Relaxed structures from a DFT study of atomic H adsorbed on Ir(111) precovered with 5.0 O per nm²

They can include metastable forms and reference structures, such as a clean host or a free molecule. Learned potentials proposed many of the starting structures, and made any amorphous part.

A slab (HIr150O8), relaxed in rev-vdW-DF2 with the first 100 atoms held:
159
Lattice="13.643 0 0 -6.8215 11.8152 0 0 0 25" pbc="T T F"
Ir 1.364 0.788 6
Ir 4.093 0.788 6
Ir 6.821 0.788 6
Ir 9.55 0.788 6
Ir 12.279 0.788 6
Ir 0 3.151 6
Ir 2.729 3.151 6
Ir 5.457 3.151 6
Ir 8.186 3.151 6
Ir 10.914 3.151 6
Ir -1.364 5.514 6
Ir 1.364 5.514 6
Ir 4.093 5.514 6
Ir 6.822 5.514 6
Ir 9.55 5.514 6
Ir -2.729 7.877 6
Ir 0 7.877 6
Ir 2.729 7.877 6
Ir 5.457 7.877 6
Ir 8.186 7.877 6
Ir -4.093 10.24 6
Ir -1.364 10.24 6
Ir 1.364 10.24 6
Ir 4.093 10.24 6
Ir 6.822 10.24 6
Ir 0 0 8.228
Ir 2.729 0 8.228
Ir 5.457 0 8.228
Ir 8.186 0 8.228
Ir 10.914 0 8.228
Ir -1.364 2.363 8.228
Ir 1.364 2.363 8.228
Ir 4.093 2.363 8.228
Ir 6.822 2.363 8.228
Ir 9.55 2.363 8.228
Ir -2.729 4.726 8.228
Ir 0 4.726 8.228
Ir 2.729 4.726 8.228
Ir 5.457 4.726 8.228
Ir 8.186 4.726 8.228
Ir -4.093 7.089 8.228
Ir -1.364 7.089 8.228
Ir 1.364 7.089 8.228
Ir 4.093 7.089 8.228
Ir 6.821 7.089 8.228
Ir -5.457 9.452 8.228
Ir -2.729 9.452 8.228
Ir 0 9.452 8.228
Ir 2.729 9.452 8.228
Ir 5.457 9.452 8.228
Ir 0 1.575 10.456
Ir 2.729 1.575 10.456
Ir 5.457 1.575 10.456
Ir 8.186 1.575 10.456
Ir 10.914 1.575 10.456
Ir -1.364 3.938 10.456
Ir 1.364 3.938 10.456
Ir 4.093 3.938 10.456
Ir 6.822 3.938 10.456
Ir 9.55 3.938 10.456
Ir -2.729 6.301 10.456
Ir 0 6.301 10.456
Ir 2.729 6.301 10.456
Ir 5.457 6.301 10.456
Ir 8.186 6.301 10.456
Ir -4.093 8.665 10.456
Ir -1.364 8.665 10.456
Ir 1.364 8.665 10.456
Ir 4.093 8.665 10.456
Ir 6.821 8.665 10.456
Ir -5.457 11.027 10.456
Ir -2.729 11.027 10.456
Ir 0 11.027 10.456
Ir 2.729 11.027 10.456
Ir 5.457 11.027 10.456
Ir 1.364 0.788 12.684
Ir 4.093 0.788 12.684
Ir 6.821 0.788 12.684
Ir 9.55 0.788 12.684
Ir 12.279 0.788 12.684
Ir 0 3.151 12.684
Ir 2.729 3.151 12.684
Ir 5.457 3.151 12.684
Ir 8.186 3.151 12.684
Ir 10.914 3.151 12.684
Ir -1.364 5.514 12.684
Ir 1.364 5.514 12.684
Ir 4.093 5.514 12.684
Ir 6.822 5.514 12.684
Ir 9.55 5.514 12.684
Ir -2.729 7.877 12.684
Ir 0 7.877 12.684
Ir 2.729 7.877 12.684
Ir 5.457 7.877 12.684
Ir 8.186 7.877 12.684
Ir -4.093 10.24 12.684
Ir -1.364 10.24 12.684
Ir 1.364 10.24 12.684
Ir 4.093 10.24 12.684
Ir 6.822 10.24 12.684
Ir 2.734 0.012 14.903
Ir 5.458 0 14.925
Ir 8.181 0.005 14.885
Ir 10.902 0.007 14.922
Ir -1.362 2.368 14.877
Ir 1.348 2.355 14.907
Ir 4.09 2.356 14.878
Ir 6.822 2.356 14.887
Ir 9.572 2.375 14.939
Ir -2.724 4.728 14.878
Ir 0.005 4.729 14.924
Ir 2.734 4.718 14.909
Ir 5.448 4.719 14.905
Ir 8.185 4.711 14.921
Ir -4.09 7.105 14.897
Ir -1.376 7.077 14.909
Ir 1.36 7.101 14.909
Ir 4.097 7.091 14.886
Ir 6.832 7.082 14.911
Ir 2.716 9.446 14.905
Ir -5.456 9.454 14.88
Ir -2.716 9.451 14.904
Ir -0.008 9.456 14.877
Ir 5.457 9.466 14.911
Ir -6.808 11.809 14.898
Ir 0.002 1.537 17.119
Ir 2.696 1.573 17.123
Ir 8.192 1.577 17.071
Ir 6.807 3.936 17.109
Ir 1.314 3.959 17.135
Ir -2.763 6.321 17.119
Ir -0.007 6.25 17.128
Ir 2.762 6.321 17.072
Ir 5.458 6.301 17.085
Ir 8.166 6.327 17.11
Ir -1.384 8.636 17.128
Ir -4.092 8.684 17.113
Ir 4.092 8.665 17.088
Ir 6.825 8.667 17.09
Ir -5.441 11.019 17.12
Ir 2.723 11.019 17.114
Ir 5.47 11 17.102
Ir -2.682 11.053 17.137
Ir 5.472 1.511 17.163
Ir 10.863 1.51 17.214
Ir 9.465 3.93 17.212
Ir -1.287 3.983 17.167
Ir 4.093 3.991 17.212
Ir 1.412 8.638 17.211
Ir -0.054 11.072 17.17
H 5.471 7.897 18.157
O 2.649 3.143 18.43
O 5.502 3.089 18.44
O 10.979 3.193 18.386
O -0.046 7.817 18.431
O -4.071 10.255 18.438
O 1.332 10.316 18.435
O 12.322 0.725 18.454
O 9.512 5.588 18.456

A slab (HIr150O8), relaxed in rev-vdW-DF2 with the first 100 atoms held:
159
Lattice="13.643 0 0 -6.8215 11.8152 0 0 0 25" pbc="T T F"
Ir 1.364 0.788 6
Ir 4.093 0.788 6
Ir 6.821 0.788 6
Ir 9.55 0.788 6
Ir 12.279 0.788 6
Ir 0 3.151 6
Ir 2.729 3.151 6
Ir 5.457 3.151 6
Ir 8.186 3.151 6
Ir 10.914 3.151 6
Ir -1.364 5.514 6
Ir 1.364 5.514 6
Ir 4.093 5.514 6
Ir 6.822 5.514 6
Ir 9.55 5.514 6
Ir -2.729 7.877 6
Ir 0 7.877 6
Ir 2.729 7.877 6
Ir 5.457 7.877 6
Ir 8.186 7.877 6
Ir -4.093 10.24 6
Ir -1.364 10.24 6
Ir 1.364 10.24 6
Ir 4.093 10.24 6
Ir 6.822 10.24 6
Ir 0 0 8.228
Ir 2.729 0 8.228
Ir 5.457 0 8.228
Ir 8.186 0 8.228
Ir 10.914 0 8.228
Ir -1.364 2.363 8.228
Ir 1.364 2.363 8.228
Ir 4.093 2.363 8.228
Ir 6.822 2.363 8.228
Ir 9.55 2.363 8.228
Ir -2.729 4.726 8.228
Ir 0 4.726 8.228
Ir 2.729 4.726 8.228
Ir 5.457 4.726 8.228
Ir 8.186 4.726 8.228
Ir -4.093 7.089 8.228
Ir -1.364 7.089 8.228
Ir 1.364 7.089 8.228
Ir 4.093 7.089 8.228
Ir 6.821 7.089 8.228
Ir -5.457 9.452 8.228
Ir -2.729 9.452 8.228
Ir 0 9.452 8.228
Ir 2.729 9.452 8.228
Ir 5.457 9.452 8.228
Ir 0 1.575 10.456
Ir 2.729 1.575 10.456
Ir 5.457 1.575 10.456
Ir 8.186 1.575 10.456
Ir 10.914 1.575 10.456
Ir -1.364 3.938 10.456
Ir 1.364 3.938 10.456
Ir 4.093 3.938 10.456
Ir 6.822 3.938 10.456
Ir 9.55 3.938 10.456
Ir -2.729 6.301 10.456
Ir 0 6.301 10.456
Ir 2.729 6.301 10.456
Ir 5.457 6.301 10.456
Ir 8.186 6.301 10.456
Ir -4.093 8.665 10.456
Ir -1.364 8.665 10.456
Ir 1.364 8.665 10.456
Ir 4.093 8.665 10.456
Ir 6.821 8.665 10.456
Ir -5.457 11.027 10.456
Ir -2.729 11.027 10.456
Ir 0 11.027 10.456
Ir 2.729 11.027 10.456
Ir 5.457 11.027 10.456
Ir 1.364 0.788 12.684
Ir 4.093 0.788 12.684
Ir 6.821 0.788 12.684
Ir 9.55 0.788 12.684
Ir 12.279 0.788 12.684
Ir 0 3.151 12.684
Ir 2.729 3.151 12.684
Ir 5.457 3.151 12.684
Ir 8.186 3.151 12.684
Ir 10.914 3.151 12.684
Ir -1.364 5.514 12.684
Ir 1.364 5.514 12.684
Ir 4.093 5.514 12.684
Ir 6.822 5.514 12.684
Ir 9.55 5.514 12.684
Ir -2.729 7.877 12.684
Ir 0 7.877 12.684
Ir 2.729 7.877 12.684
Ir 5.457 7.877 12.684
Ir 8.186 7.877 12.684
Ir -4.093 10.24 12.684
Ir -1.364 10.24 12.684
Ir 1.364 10.24 12.684
Ir 4.093 10.24 12.684
Ir 6.822 10.24 12.684
Ir 2.734 0.001 14.906
Ir 5.453 0.006 14.878
Ir 10.915 0.015 14.903
Ir -1.353 2.356 14.897
Ir 1.37 2.373 14.905
Ir 4.094 2.362 14.919
Ir 6.818 2.369 14.887
Ir 9.536 2.36 14.903
Ir -2.731 4.743 14.897
Ir -0.012 4.715 14.905
Ir 2.731 4.721 14.879
Ir 5.46 4.725 14.886
Ir 8.201 4.722 14.907
Ir -1.352 7.099 14.931
Ir 1.375 7.081 14.908
Ir 4.088 7.091 14.926
Ir 6.815 7.077 14.913
Ir 9.54 7.087 14.89
Ir -2.734 9.45 14.878
Ir 5.461 9.447 14.891
Ir -5.446 9.455 14.913
Ir -0.015 9.46 14.94
Ir 2.729 9.451 14.886
Ir 1.361 11.799 14.925
Ir 6.816 11.804 14.902
Ir 0.012 1.566 17.123
Ir 2.784 1.609 17.137
Ir 8.194 1.572 17.108
Ir 10.927 1.585 17.11
Ir -1.381 3.926 17.107
Ir 1.334 3.934 17.126
Ir 6.868 3.949 17.068
Ir 9.53 3.953 17.127
Ir -2.723 6.301 17.109
Ir -0.003 6.283 17.116
Ir 5.471 6.341 17.118
Ir 8.15 6.265 17.143
Ir 1.371 8.662 17.075
Ir 4.104 8.672 17.138
Ir 6.867 8.653 17.065
Ir -5.45 10.976 17.132
Ir -2.747 11.04 17.137
Ir 2.743 11.034 17.129
Ir 5.446 11.037 17.121
Ir 5.421 1.637 17.162
Ir 4.124 3.881 17.161
Ir 2.743 6.365 17.217
Ir -1.319 8.624 17.209
Ir -4.145 8.678 17.155
Ir 0.066 11.014 17.21
O 1.39 0.778 18.411
O 6.805 0.877 18.433
O 10.899 3.159 18.445
O 4.167 5.461 18.427
O -2.805 7.849 18.436
O -1.402 10.268 18.431
O 1.315 5.492 18.451
O 4.098 10.245 18.457
H 8.168 6.309 18.744

A slab (HIr150O8), relaxed in rev-vdW-DF2 with the first 100 atoms held:
159
Lattice="13.643 0 0 -6.8215 11.8152 0 0 0 25" pbc="T T F"
Ir 1.364 0.788 6
Ir 4.093 0.788 6
Ir 6.821 0.788 6
Ir 9.55 0.788 6
Ir 12.279 0.788 6
Ir 0 3.151 6
Ir 2.729 3.151 6
Ir 5.457 3.151 6
Ir 8.186 3.151 6
Ir 10.914 3.151 6
Ir -1.364 5.514 6
Ir 1.364 5.514 6
Ir 4.093 5.514 6
Ir 6.822 5.514 6
Ir 9.55 5.514 6
Ir -2.729 7.877 6
Ir 0 7.877 6
Ir 2.729 7.877 6
Ir 5.457 7.877 6
Ir 8.186 7.877 6
Ir -4.093 10.24 6
Ir -1.364 10.24 6
Ir 1.364 10.24 6
Ir 4.093 10.24 6
Ir 6.822 10.24 6
Ir 0 0 8.228
Ir 2.729 0 8.228
Ir 5.457 0 8.228
Ir 8.186 0 8.228
Ir 10.914 0 8.228
Ir -1.364 2.363 8.228
Ir 1.364 2.363 8.228
Ir 4.093 2.363 8.228
Ir 6.822 2.363 8.228
Ir 9.55 2.363 8.228
Ir -2.729 4.726 8.228
Ir 0 4.726 8.228
Ir 2.729 4.726 8.228
Ir 5.457 4.726 8.228
Ir 8.186 4.726 8.228
Ir -4.093 7.089 8.228
Ir -1.364 7.089 8.228
Ir 1.364 7.089 8.228
Ir 4.093 7.089 8.228
Ir 6.821 7.089 8.228
Ir -5.457 9.452 8.228
Ir -2.729 9.452 8.228
Ir 0 9.452 8.228
Ir 2.729 9.452 8.228
Ir 5.457 9.452 8.228
Ir 0 1.575 10.456
Ir 2.729 1.575 10.456
Ir 5.457 1.575 10.456
Ir 8.186 1.575 10.456
Ir 10.914 1.575 10.456
Ir -1.364 3.938 10.456
Ir 1.364 3.938 10.456
Ir 4.093 3.938 10.456
Ir 6.822 3.938 10.456
Ir 9.55 3.938 10.456
Ir -2.729 6.301 10.456
Ir 0 6.301 10.456
Ir 2.729 6.301 10.456
Ir 5.457 6.301 10.456
Ir 8.186 6.301 10.456
Ir -4.093 8.665 10.456
Ir -1.364 8.665 10.456
Ir 1.364 8.665 10.456
Ir 4.093 8.665 10.456
Ir 6.821 8.665 10.456
Ir -5.457 11.027 10.456
Ir -2.729 11.027 10.456
Ir 0 11.027 10.456
Ir 2.729 11.027 10.456
Ir 5.457 11.027 10.456
Ir 1.364 0.788 12.684
Ir 4.093 0.788 12.684
Ir 6.821 0.788 12.684
Ir 9.55 0.788 12.684
Ir 12.279 0.788 12.684
Ir 0 3.151 12.684
Ir 2.729 3.151 12.684
Ir 5.457 3.151 12.684
Ir 8.186 3.151 12.684
Ir 10.914 3.151 12.684
Ir -1.364 5.514 12.684
Ir 1.364 5.514 12.684
Ir 4.093 5.514 12.684
Ir 6.822 5.514 12.684
Ir 9.55 5.514 12.684
Ir -2.729 7.877 12.684
Ir 0 7.877 12.684
Ir 2.729 7.877 12.684
Ir 5.457 7.877 12.684
Ir 8.186 7.877 12.684
Ir -4.093 10.24 12.684
Ir -1.364 10.24 12.684
Ir 1.364 10.24 12.684
Ir 4.093 10.24 12.684
Ir 6.822 10.24 12.684
Ir 0.001 0 14.883
Ir 5.459 0.015 14.898
Ir 10.914 0.017 14.91
Ir 1.364 2.378 14.905
Ir 4.082 2.356 14.9
Ir 6.833 2.365 14.905
Ir 9.545 2.368 14.877
Ir 12.278 2.351 14.922
Ir -0.017 4.721 14.907
Ir 2.742 4.72 14.9
Ir 5.463 4.737 14.903
Ir 8.186 4.726 14.924
Ir 10.91 4.731 14.886
Ir -1.346 7.099 14.932
Ir 1.364 7.09 14.884
Ir 4.079 7.081 14.907
Ir 6.82 7.084 14.88
Ir 9.551 7.083 14.888
Ir -2.74 9.44 14.906
Ir 5.469 9.444 14.91
Ir 0 9.452 14.886
Ir 2.745 9.463 14.914
Ir 8.178 9.457 14.921
Ir -4.082 11.808 14.907
Ir 1.353 11.804 14.908
Ir 8.165 1.546 17.132
Ir 0.009 1.577 17.131
Ir 2.722 1.574 17.116
Ir 5.46 1.587 17.115
Ir -1.368 3.923 17.111
Ir 1.374 3.946 17.108
Ir 4.104 3.932 17.119
Ir 6.87 3.966 17.137
Ir -2.695 6.319 17.074
Ir 2.717 6.278 17.119
Ir 5.423 6.299 17.127
Ir -4.112 8.665 17.106
Ir 1.43 8.697 17.095
Ir 4.051 8.684 17.133
Ir -5.45 11.036 17.125
Ir -2.718 11.033 17.111
Ir -0.028 11.028 17.117
Ir 2.725 10.986 17.129
Ir 5.464 11.03 17.077
Ir 10.973 1.55 17.207
Ir 9.504 3.989 17.168
Ir 8.211 6.238 17.165
Ir -0.038 6.282 17.171
Ir -1.399 8.643 17.167
Ir 6.83 8.727 17.21
H 0.056 7.922 18.134
O 9.509 0.734 18.432
O 5.478 3.165 18.435
O 10.885 3.231 18.438
O 8.239 7.816 18.442
O 5.384 7.873 18.43
O 1.367 0.794 18.458
O 1.371 5.483 18.458
O -1.391 10.265 18.458

A slab (HIr150O8), relaxed in rev-vdW-DF2 with the first 100 atoms held:
159
Lattice="13.643 0 0 -6.8215 11.8152 0 0 0 25" pbc="T T F"
Ir 1.364 0.788 6
Ir 4.093 0.788 6
Ir 6.821 0.788 6
Ir 9.55 0.788 6
Ir 12.279 0.788 6
Ir 0 3.151 6
Ir 2.729 3.151 6
Ir 5.457 3.151 6
Ir 8.186 3.151 6
Ir 10.914 3.151 6
Ir -1.364 5.514 6
Ir 1.364 5.514 6
Ir 4.093 5.514 6
Ir 6.822 5.514 6
Ir 9.55 5.514 6
Ir -2.729 7.877 6
Ir 0 7.877 6
Ir 2.729 7.877 6
Ir 5.457 7.877 6
Ir 8.186 7.877 6
Ir -4.093 10.24 6
Ir -1.364 10.24 6
Ir 1.364 10.24 6
Ir 4.093 10.24 6
Ir 6.822 10.24 6
Ir 0 0 8.228
Ir 2.729 0 8.228
Ir 5.457 0 8.228
Ir 8.186 0 8.228
Ir 10.914 0 8.228
Ir -1.364 2.363 8.228
Ir 1.364 2.363 8.228
Ir 4.093 2.363 8.228
Ir 6.822 2.363 8.228
Ir 9.55 2.363 8.228
Ir -2.729 4.726 8.228
Ir 0 4.726 8.228
Ir 2.729 4.726 8.228
Ir 5.457 4.726 8.228
Ir 8.186 4.726 8.228
Ir -4.093 7.089 8.228
Ir -1.364 7.089 8.228
Ir 1.364 7.089 8.228
Ir 4.093 7.089 8.228
Ir 6.821 7.089 8.228
Ir -5.457 9.452 8.228
Ir -2.729 9.452 8.228
Ir 0 9.452 8.228
Ir 2.729 9.452 8.228
Ir 5.457 9.452 8.228
Ir 0 1.575 10.456
Ir 2.729 1.575 10.456
Ir 5.457 1.575 10.456
Ir 8.186 1.575 10.456
Ir 10.914 1.575 10.456
Ir -1.364 3.938 10.456
Ir 1.364 3.938 10.456
Ir 4.093 3.938 10.456
Ir 6.822 3.938 10.456
Ir 9.55 3.938 10.456
Ir -2.729 6.301 10.456
Ir 0 6.301 10.456
Ir 2.729 6.301 10.456
Ir 5.457 6.301 10.456
Ir 8.186 6.301 10.456
Ir -4.093 8.665 10.456
Ir -1.364 8.665 10.456
Ir 1.364 8.665 10.456
Ir 4.093 8.665 10.456
Ir 6.821 8.665 10.456
Ir -5.457 11.027 10.456
Ir -2.729 11.027 10.456
Ir 0 11.027 10.456
Ir 2.729 11.027 10.456
Ir 5.457 11.027 10.456
Ir 1.364 0.788 12.684
Ir 4.093 0.788 12.684
Ir 6.821 0.788 12.684
Ir 9.55 0.788 12.684
Ir 12.279 0.788 12.684
Ir 0 3.151 12.684
Ir 2.729 3.151 12.684
Ir 5.457 3.151 12.684
Ir 8.186 3.151 12.684
Ir 10.914 3.151 12.684
Ir -1.364 5.514 12.684
Ir 1.364 5.514 12.684
Ir 4.093 5.514 12.684
Ir 6.822 5.514 12.684
Ir 9.55 5.514 12.684
Ir -2.729 7.877 12.684
Ir 0 7.877 12.684
Ir 2.729 7.877 12.684
Ir 5.457 7.877 12.684
Ir 8.186 7.877 12.684
Ir -4.093 10.24 12.684
Ir -1.364 10.24 12.684
Ir 1.364 10.24 12.684
Ir 4.093 10.24 12.684
Ir 6.822 10.24 12.684
Ir 2.73 -0.001 14.877
Ir 5.454 0.002 14.92
Ir 10.915 0.014 14.913
Ir -1.347 2.352 14.908
Ir 1.367 2.381 14.904
Ir 4.082 2.354 14.901
Ir 6.817 2.361 14.884
Ir 9.55 2.38 14.9
Ir -2.727 4.731 14.874
Ir -0.009 4.722 14.903
Ir 2.739 4.725 14.91
Ir 5.459 4.741 14.91
Ir 8.188 4.714 14.917
Ir -4.089 7.105 14.905
Ir -1.36 7.076 14.915
Ir 1.362 7.092 14.893
Ir 4.08 7.095 14.918
Ir 6.835 7.084 14.909
Ir 0 9.448 14.899
Ir 2.74 9.442 14.915
Ir -2.722 9.454 14.888
Ir 5.456 9.454 14.88
Ir 8.175 9.458 14.921
Ir 1.376 11.803 14.909
Ir 6.824 11.798 14.92
Ir 5.427 1.529 17.141
Ir 8.191 1.532 17.073
Ir 0.009 1.565 17.099
Ir 2.714 1.596 17.128
Ir 10.908 1.594 17.097
Ir -1.352 3.912 17.131
Ir 4.097 3.914 17.116
Ir 6.81 3.928 17.126
Ir 1.351 3.956 17.114
Ir -0.063 6.294 17.149
Ir 2.718 6.29 17.132
Ir 5.443 6.307 17.098
Ir 8.189 6.285 17.1
Ir -2.7 6.351 17.146
Ir -1.344 8.618 17.067
Ir 6.84 8.639 17.139
Ir -4.103 8.682 17.102
Ir 1.337 8.684 17.147
Ir -0.021 11.041 17.061
Ir 2.686 11.048 17.125
Ir 5.441 11.054 17.137
Ir 9.479 3.9 17.221
Ir 4.031 8.62 17.217
Ir -5.536 10.985 17.224
Ir -2.664 11.034 17.159
O 5.455 3.128 18.443
O 1.337 5.524 18.441
O 9.56 5.596 18.439
O -4.019 10.222 18.435
O 4.061 10.306 18.433
O 1.354 0.846 18.455
O 10.954 3.12 18.454
O 5.509 7.835 18.459
H 1.325 8.655 18.747
